Relaxed structures: Pnma Ni2Si(001) on F-43m GaSb(110)

3 cells of Ni2Si(001) on 2 of GaSb(110), with [1-10] along [001]; the film is strained by +1.5% and −4.6% in the plane and +2.0% along its normal. The learned potential PET-MAD placed the film on the substrate, for up to three pairs of terminations. DFT then relaxed up to 6 Å on each side of the interface, with the rest of the substrate held and the rest of the film rigid, and the same atoms of each slab alone.

The interface (22 Ga, 48 Ni, 22 Sb and 24 Si atoms), relaxed in r2SCAN+rVV10:
116
Lattice="0 6.1097 0 -8.6404 0 0 0 0 50.4" pbc="T T F"
Sb -6.486 1.736 6.904
Sb -2.166 1.736 6.904
Ga -4.328 0.458 7.684
Ga -0.007 0.458 7.684
Ga -6.476 3.026 9.242
Ga -2.155 3.026 9.242
Sb -8.637 4.568 9.37
Sb -4.317 4.568 9.37
Ga -8.637 0.015 11.513
Ga -4.317 0.015 11.513
Sb -6.477 1.552 11.477
Sb -2.157 1.552 11.477
Ga -6.48 3.055 13.659
Ga -2.16 3.055 13.659
Sb -4.32 4.582 13.659
Sb 0 4.582 13.659
Ga -4.32 0 15.819
Ga 0 0 15.819
Sb -6.48 1.527 15.819
Sb -2.16 1.527 15.819
Ga -6.48 3.055 17.979
Ga -2.16 3.055 17.979
Sb -4.32 4.582 17.979
Sb 0 4.582 17.979
Ga -4.32 0 20.139
Ga 0 0 20.139
Sb -6.48 1.527 20.139
Sb -2.16 1.527 20.139
Ga -6.48 3.055 22.299
Ga -2.16 3.055 22.299
Sb -4.32 4.582 22.299
Sb 0 4.582 22.299
Ga -4.333 0.015 24.445
Sb -2.147 1.496 24.41
Ga -8.616 0.007 24.465
Sb -6.475 1.542 24.468
Ga -2.137 3.087 26.477
Ga -6.468 3.112 26.59
Sb -4.287 4.599 26.596
Sb -0.004 4.608 26.654
Sb -2.418 1.794 28.748
Sb -6.92 1.655 28.843
Ga -3.972 5.52 29.054
Ga -8.3 5.407 29.164
Ni -0.448 1.351 30.242
Ni -6.022 5.845 30.231
Ni -3.094 3.611 30.337
Si -4.468 1.81 30.714
Si -7.108 3.925 30.704
Si -1.681 5.62 30.716
Ni -0.696 3.661 31.29
Ni -6.704 1.829 31.369
Ni -3.803 5.812 31.442
Ni -8.1 5.815 31.948
Ni -2.311 1.698 31.968
Ni -5.151 3.757 31.979
Si -0.122 1.774 32.594
Si -2.955 3.806 32.598
Si -5.911 5.835 32.574
Ni -4.571 1.576 33.014
Ni -7.421 3.662 33.004
Ni -1.674 5.659 33.014
Ni -6.954 1.259 33.874
Ni -1.179 3.312 33.868
Ni -4.09 5.313 33.889
Si -2.775 1.063 34.266
Si -5.64 3.11 34.269
Si -8.515 5.163 34.271
Ni -0.582 1.125 34.897
Ni -3.448 3.14 34.904
Ni -6.338 5.187 34.911
Ni -4.899 1.112 35.538
Ni -7.778 3.15 35.528
Ni -2.018 5.184 35.531
Si -7.079 1.079 36.18
Si -1.318 3.115 36.18
Si -4.199 5.152 36.18
Ni -2.634 1.268 36.555
Ni -5.514 3.304 36.555
Ni -8.395 5.341 36.555
Ni -0.245 1.59 37.446
Ni -3.125 3.626 37.446
Ni -6.005 5.663 37.446
Si -4.441 1.78 37.822
Si -7.321 3.817 37.822
Si -1.561 5.853 37.822
Ni -6.622 1.745 38.475
Ni -0.862 3.781 38.475
Ni -3.742 5.818 38.475
Ni -2.294 1.757 39.044
Ni -5.174 3.793 39.044
Ni -8.054 5.83 39.044
Si -0.131 1.761 39.778
Si -3.011 3.798 39.778
Si -5.891 5.835 39.778
Ni -4.555 1.615 40.093
Ni -7.435 3.651 40.093
Ni -1.675 5.688 40.093
Ni -6.921 1.324 40.992
Ni -1.161 3.361 40.992
Ni -4.041 5.398 40.992
Si -2.668 1.229 41.322
Si -5.548 3.266 41.322
Si -8.428 5.302 41.322
Ni -0.495 1.249 42.205
Ni -3.376 3.285 42.205
Ni -6.256 5.322 42.205
Ni -4.834 1.223 42.544
Ni -7.714 3.26 42.544
Ni -1.954 5.296 42.544
Si -6.994 1.223 43.335
Si -1.234 3.26 43.335
Si -4.114 5.296 43.335
Ni -2.589 1.343 43.525
Ni -5.469 3.38 43.525
Ni -8.349 5.417 43.525

The strained slab of Pnma Ni2Si(001) alone (48 Ni and 24 Si atoms), relaxed in r2SCAN+rVV10:
72
Lattice="0 6.1097 0 -8.6404 0 0 0 0 26.88" pbc="T T F"
Ni -0.262 1.559 6.891
Ni -3.142 3.596 6.891
Ni -6.022 5.632 6.891
Si -4.482 1.703 7.111
Si -7.362 3.74 7.111
Si -1.602 5.776 7.111
Ni -6.653 1.687 7.853
Ni -0.893 3.723 7.853
Ni -3.773 5.76 7.853
Ni -2.355 1.658 8.209
Ni -5.235 3.694 8.209
Ni -8.115 5.731 8.209
Si -0.154 1.714 9.094
Si -3.034 3.751 9.094
Si -5.915 5.788 9.094
Ni -4.544 1.615 9.448
Ni -7.424 3.652 9.448
Ni -1.664 5.689 9.448
Ni -6.928 1.3 10.322
Ni -1.167 3.336 10.322
Ni -4.048 5.373 10.322
Si -2.729 1.129 10.684
Si -5.609 3.166 10.684
Si -8.489 5.202 10.684
Ni -0.554 1.15 11.357
Ni -3.435 3.186 11.357
Ni -6.315 5.223 11.357
Ni -4.869 1.155 11.98
Ni -7.749 3.192 11.98
Ni -1.989 5.229 11.98
Si -7.048 1.124 12.621
Si -1.288 3.161 12.621
Si -4.168 5.197 12.621
Ni -2.603 1.314 12.996
Ni -5.484 3.35 12.996
Ni -8.364 5.387 12.996
Ni -0.214 1.635 13.887
Ni -3.094 3.672 13.887
Ni -5.974 5.708 13.887
Si -4.41 1.826 14.263
Si -7.291 3.862 14.263
Si -1.53 5.899 14.263
Ni -6.592 1.79 14.916
Ni -0.831 3.827 14.916
Ni -3.712 5.864 14.916
Ni -2.263 1.802 15.485
Ni -5.144 3.839 15.485
Ni -8.024 5.875 15.485
Si -0.1 1.807 16.219
Si -2.98 3.844 16.219
Si -5.86 5.88 16.219
Ni -4.524 1.66 16.534
Ni -7.404 3.697 16.534
Ni -1.644 5.734 16.534
Ni -6.89 1.37 17.433
Ni -1.13 3.407 17.433
Ni -4.01 5.443 17.433
Si -2.637 1.275 17.763
Si -5.517 3.311 17.763
Si -8.398 5.348 17.763
Ni -0.465 1.294 18.647
Ni -3.345 3.331 18.647
Ni -6.225 5.367 18.647
Ni -4.803 1.269 18.985
Ni -7.683 3.305 18.985
Ni -1.923 5.342 18.985
Si -6.963 1.269 19.776
Si -1.203 3.305 19.776
Si -4.083 5.342 19.776
Ni -2.558 1.389 19.966
Ni -5.438 3.426 19.966
Ni -8.318 5.462 19.966

The interface (22 Ga, 48 Ni, 22 Sb and 24 Si atoms), relaxed in r2SCAN+rVV10:
116
Lattice="0 6.1097 0 -8.6404 0 0 0 0 50.4" pbc="T T F"
Sb -6.486 1.736 6.798
Sb -2.166 1.736 6.798
Ga -4.328 0.458 7.578
Ga -0.007 0.458 7.578
Ga -6.476 3.026 9.136
Ga -2.155 3.026 9.136
Sb -8.637 4.568 9.264
Sb -4.317 4.568 9.264
Ga -8.637 0.015 11.407
Ga -4.317 0.015 11.407
Sb -6.477 1.552 11.371
Sb -2.157 1.552 11.371
Ga -6.48 3.055 13.553
Ga -2.16 3.055 13.553
Sb -4.32 4.582 13.553
Sb 0 4.582 13.553
Ga -4.32 0 15.713
Ga 0 0 15.713
Sb -6.48 1.527 15.713
Sb -2.16 1.527 15.713
Ga -6.48 3.055 17.873
Ga -2.16 3.055 17.873
Sb -4.32 4.582 17.873
Sb 0 4.582 17.873
Ga -4.32 0 20.033
Ga 0 0 20.033
Sb -6.48 1.527 20.033
Sb -2.16 1.527 20.033
Ga -6.48 3.055 22.193
Ga -2.16 3.055 22.193
Sb -4.32 4.582 22.193
Sb 0 4.582 22.193
Ga -8.573 0.039 24.332
Sb -2.18 1.44 24.263
Sb -6.437 1.578 24.392
Ga -4.359 6.051 24.424
Ga -2.282 3.196 26.166
Sb -0.037 4.572 26.431
Ga -6.468 3.093 26.595
Sb -4.329 4.715 26.764
Sb -1.936 1.853 28.421
Sb -6.36 1.326 28.7
Ga -0.332 5.789 28.754
Ga -3.041 5.287 29.275
Ni -4.071 1.396 29.994
Ni -1.243 3.768 30.137
Si -7.635 3.365 30.415
Ni -7.232 5.549 30.351
Si -5.047 5.645 30.858
Si -2.146 1.841 31.059
Ni -6.381 1.654 31.184
Ni -3.599 3.787 31.162
Ni -0.878 5.987 31.215
Ni -0.203 2.234 32.029
Ni -6.03 4.016 32.005
Ni -3.194 0.086 32.087
Si -4.637 2.224 32.429
Si -1.799 4.333 32.437
Si -7.676 0.315 32.461
Ni -5.449 0.17 33.118
Ni -8.255 4.335 33.115
Ni -2.509 2.282 33.245
Ni -1.093 0.24 33.748
Ni -6.826 2.251 33.695
Ni -3.971 4.29 33.699
Si -6.152 4.324 34.343
Si -3.278 0.242 34.392
Si -0.357 2.305 34.374
Ni -7.457 0.078 34.752
Ni -4.58 2.108 34.755
Ni -1.692 4.156 34.753
Ni -7.929 3.819 35.643
Ni -5.071 5.843 35.639
Ni -2.169 1.776 35.66
Si -6.371 1.597 36.016
Si -3.491 3.634 36.016
Si -0.611 5.67 36.016
Ni -8.552 1.632 36.668
Ni -5.672 3.669 36.668
Ni -2.792 5.705 36.668
Ni -4.233 1.632 37.288
Ni -1.353 3.668 37.288
Ni -7.113 5.705 37.288
Si -2.051 1.597 37.94
Si -7.812 3.633 37.94
Si -4.931 5.67 37.94
Ni -6.495 1.787 38.316
Ni -3.615 3.823 38.316
Ni -0.735 5.86 38.316
Ni -3.111 0.045 39.202
Ni -0.231 2.082 39.202
Ni -5.991 4.118 39.202
Si -7.547 0.215 39.575
Si -4.667 2.252 39.575
Si -1.787 4.289 39.575
Ni -5.369 0.186 40.237
Ni -2.488 2.223 40.237
Ni -8.249 4.259 40.237
Ni -1.044 0.18 40.785
Ni -6.804 2.216 40.785
Ni -3.924 4.253 40.785
Si -3.237 0.227 41.502
Si -0.357 2.263 41.502
Si -6.117 4.3 41.502
Ni -7.415 0.027 41.889
Ni -4.535 2.063 41.889
Ni -1.654 4.1 41.889
Ni -2.184 1.792 42.758
Ni -7.945 3.829 42.758
Ni -5.064 5.865 42.758
Si -6.38 1.617 43.13
Si -3.5 3.654 43.13
Si -0.62 5.691 43.13
Ni -8.534 1.607 43.611
Ni -5.654 3.644 43.611
Ni -2.773 5.681 43.611

The strained slab of Pnma Ni2Si(001) alone (48 Ni and 24 Si atoms), relaxed in r2SCAN+rVV10:
72
Lattice="0 6.1097 0 -8.6404 0 0 0 0 26.88" pbc="T T F"
Ni -7.172 5.743 6.752
Ni -4.004 1.872 6.931
Ni -1.585 3.519 6.978
Si -1.872 1.361 7.093
Si -7.968 3.697 7.251
Si -5.051 6.013 7.303
Ni -6.494 1.884 7.668
Ni -3.823 4.114 7.714
Ni -0.726 5.724 7.714
Ni -0.21 2.019 8.537
Ni -6.106 4.253 8.509
Ni -3.123 0.146 8.563
Si -7.526 0.233 8.912
Si -4.746 2.443 8.964
Si -1.949 4.391 9.003
Ni -2.519 2.289 9.581
Ni -8.339 4.27 9.621
Ni -5.372 0.29 9.661
Ni -1.089 0.242 10.201
Ni -6.847 2.297 10.21
Ni -3.998 4.342 10.267
Si -0.404 2.323 10.848
Si -6.202 4.401 10.826
Si -3.272 0.311 10.872
Ni -7.49 0.134 11.241
Ni -4.592 2.155 11.248
Ni -1.714 4.182 11.259
Ni -2.2 1.832 12.129
Ni -7.963 3.865 12.131
Ni -5.092 5.901 12.14
Si -6.398 1.647 12.514
Si -3.518 3.684 12.514
Si -0.638 5.721 12.514
Ni -8.579 1.683 13.167
Ni -5.699 3.719 13.167
Ni -2.819 5.756 13.167
Ni -4.26 1.682 13.787
Ni -1.38 3.718 13.787
Ni -7.141 5.755 13.787
Si -2.079 1.647 14.439
Si -7.839 3.683 14.439
Si -4.959 5.72 14.439
Ni -6.523 1.837 14.815
Ni -3.643 3.873 14.815
Ni -0.762 5.91 14.815
Ni -3.138 0.095 15.701
Ni -0.258 2.132 15.701
Ni -6.019 4.168 15.701
Si -7.575 0.266 16.074
Si -4.694 2.302 16.074
Si -1.814 4.339 16.074
Ni -5.396 0.236 16.736
Ni -2.516 2.273 16.736
Ni -8.276 4.309 16.736
Ni -1.071 0.23 17.284
Ni -6.832 2.267 17.284
Ni -3.952 4.303 17.284
Si -3.264 0.277 18.001
Si -0.384 2.314 18.001
Si -6.144 4.35 18.001
Ni -7.442 0.077 18.387
Ni -4.562 2.113 18.387
Ni -1.682 4.15 18.387
Ni -2.212 1.842 19.256
Ni -7.972 3.879 19.256
Ni -5.092 5.916 19.256
Si -6.408 1.668 19.629
Si -3.527 3.704 19.629
Si -0.647 5.741 19.629
Ni -8.561 1.657 20.11
Ni -5.681 3.694 20.11
Ni -2.801 5.731 20.11

The interface (22 Ga, 48 Ni, 22 Sb and 24 Si atoms), relaxed in r2SCAN+rVV10:
116
Lattice="0 6.1097 0 -8.6404 0 0 0 0 50.4" pbc="T T F"
Sb -6.486 1.736 6.841
Sb -2.166 1.736 6.841
Ga -4.328 0.458 7.62
Ga -0.007 0.458 7.62
Ga -6.476 3.026 9.178
Ga -2.155 3.026 9.178
Sb -8.637 4.568 9.306
Sb -4.317 4.568 9.306
Ga -8.637 0.015 11.449
Ga -4.317 0.015 11.449
Sb -6.477 1.552 11.413
Sb -2.157 1.552 11.413
Ga -6.48 3.055 13.595
Ga -2.16 3.055 13.595
Sb -4.32 4.582 13.595
Sb 0 4.582 13.595
Ga -4.32 0 15.755
Ga 0 0 15.755
Sb -6.48 1.527 15.755
Sb -2.16 1.527 15.755
Ga -6.48 3.055 17.915
Ga -2.16 3.055 17.915
Sb -4.32 4.582 17.915
Sb 0 4.582 17.915
Ga -4.32 0 20.075
Ga 0 0 20.075
Sb -6.48 1.527 20.075
Sb -2.16 1.527 20.075
Ga -6.48 3.055 22.235
Ga -2.16 3.055 22.235
Sb -4.32 4.582 22.235
Sb 0 4.582 22.235
Ga -4.311 0.034 24.385
Ga -0.002 0.02 24.376
Sb -6.478 1.526 24.379
Sb -2.152 1.537 24.377
Ga -6.501 3.162 26.432
Ga -2.194 3.065 26.512
Sb -0.048 4.617 26.535
Sb -4.321 4.617 26.566
Sb -6.729 1.682 28.691
Sb -2.421 1.631 28.75
Ga -8.201 5.559 28.948
Ga -4.028 5.153 29.137
Si -4.657 1.374 30.33
Si -7.604 3.599 30.347
Si -1.674 5.149 30.375
Ni -0.548 1.132 30.475
Ni -3.237 3.271 30.554
Ni -6.113 5.44 30.564
Ni -6.683 1.749 31.404
Ni -3.732 5.662 31.479
Ni -0.861 3.462 31.569
Si -5.102 3.83 31.871
Si -2.213 1.696 31.956
Si -7.882 5.982 31.961
Ni -4.392 1.764 32.556
Ni -7.269 3.854 32.607
Ni -1.446 5.766 32.572
Ni -2.933 3.77 33.121
Ni -0.059 1.724 33.199
Ni -5.799 5.844 33.176
Si -6.506 1.813 33.772
Si -0.751 3.807 33.85
Si -3.62 5.848 33.811
Ni -2.323 1.603 34.233
Ni -5.181 3.654 34.202
Ni -8.071 5.674 34.235
Ni -4.718 1.277 35.073
Ni -7.573 3.314 35.094
Ni -1.831 5.352 35.087
Si -0.514 1.095 35.484
Si -3.397 3.139 35.472
Si -6.264 5.176 35.47
Ni -6.969 1.133 36.12
Ni -1.208 3.17 36.12
Ni -4.089 5.207 36.12
Ni -2.649 1.133 36.739
Ni -5.529 3.17 36.739
Ni -8.409 5.207 36.739
Si -4.831 1.098 37.393
Si -7.711 3.134 37.393
Si -1.95 5.171 37.393
Ni -0.386 1.287 37.768
Ni -3.266 3.324 37.768
Ni -6.146 5.36 37.768
Ni -6.659 1.572 38.646
Ni -0.899 3.609 38.646
Ni -3.779 5.645 38.646
Si -2.223 1.742 39.016
Si -5.103 3.779 39.016
Si -7.983 5.815 39.016
Ni -4.408 1.705 39.688
Ni -7.288 3.742 39.688
Ni -1.528 5.778 39.688
Ni -0.084 1.708 40.268
Ni -2.964 3.744 40.268
Ni -5.845 5.781 40.268
Si -6.542 1.741 40.942
Si -0.782 3.778 40.942
Si -3.662 5.814 40.942
Ni -2.347 1.563 41.279
Ni -5.227 3.599 41.279
Ni -8.107 5.636 41.279
Ni -4.748 1.225 42.202
Ni -7.628 3.261 42.202
Ni -1.868 5.298 42.202
Si -0.58 1.01 42.783
Si -3.461 3.047 42.783
Si -6.341 5.083 42.783
Ni -7.013 1.079 43.089
Ni -1.253 3.115 43.089
Ni -4.133 5.152 43.089
Ni -2.725 1.032 43.591
Ni -5.605 3.068 43.591
Ni -8.486 5.105 43.591

The strained slab of Pnma Ni2Si(001) alone (48 Ni and 24 Si atoms), relaxed in r2SCAN+rVV10:
72
Lattice="0 6.1097 0 -8.6404 0 0 0 0 26.88" pbc="T T F"
Si -4.61 1.435 6.803
Si -7.49 3.471 6.803
Si -1.73 5.508 6.803
Ni -0.33 1.383 7.073
Ni -3.21 3.42 7.073
Ni -6.09 5.456 7.073
Ni -6.6 1.678 7.943
Ni -0.84 3.715 7.943
Ni -3.72 5.751 7.943
Si -2.193 1.803 8.223
Si -5.074 3.84 8.223
Si -7.954 5.877 8.223
Ni -4.344 1.814 9.084
Ni -7.225 3.85 9.084
Ni -1.464 5.887 9.084
Ni -0.02 1.822 9.592
Ni -2.9 3.858 9.592
Ni -5.78 5.895 9.592
Si -6.479 1.853 10.263
Si -0.719 3.889 10.263
Si -3.599 5.926 10.263
Ni -2.271 1.692 10.605
Ni -5.151 3.729 10.605
Ni -8.031 5.765 10.605
Ni -4.67 1.356 11.54
Ni -7.551 3.393 11.54
Ni -1.79 5.43 11.54
Si -0.483 1.167 11.895
Si -3.363 3.203 11.895
Si -6.244 5.24 11.895
Ni -6.941 1.2 12.554
Ni -1.181 3.236 12.554
Ni -4.061 5.273 12.554
Ni -2.621 1.2 13.173
Ni -5.501 3.236 13.173
Ni -8.381 5.273 13.173
Si -4.803 1.164 13.827
Si -7.683 3.201 13.827
Si -1.923 5.237 13.827
Ni -0.359 1.353 14.202
Ni -3.239 3.39 14.202
Ni -6.119 5.426 14.202
Ni -6.632 1.639 15.08
Ni -0.871 3.675 15.08
Ni -3.751 5.712 15.08
Si -2.195 1.808 15.45
Si -5.075 3.845 15.45
Si -7.955 5.881 15.45
Ni -4.381 1.771 16.122
Ni -7.261 3.808 16.122
Ni -1.5 5.844 16.122
Ni -0.057 1.774 16.702
Ni -2.937 3.81 16.702
Ni -5.817 5.847 16.702
Si -6.515 1.807 17.376
Si -0.754 3.844 17.376
Si -3.635 5.88 17.376
Ni -2.319 1.629 17.713
Ni -5.199 3.666 17.713
Ni -8.08 5.702 17.713
Ni -4.721 1.291 18.636
Ni -7.601 3.328 18.636
Ni -1.84 5.364 18.636
Si -0.553 1.076 19.217
Si -3.433 3.113 19.217
Si -6.313 5.15 19.217
Ni -6.985 1.145 19.523
Ni -1.225 3.182 19.523
Ni -4.105 5.218 19.523
Ni -2.698 1.098 20.025
Ni -5.578 3.134 20.025
Ni -8.458 5.171 20.025
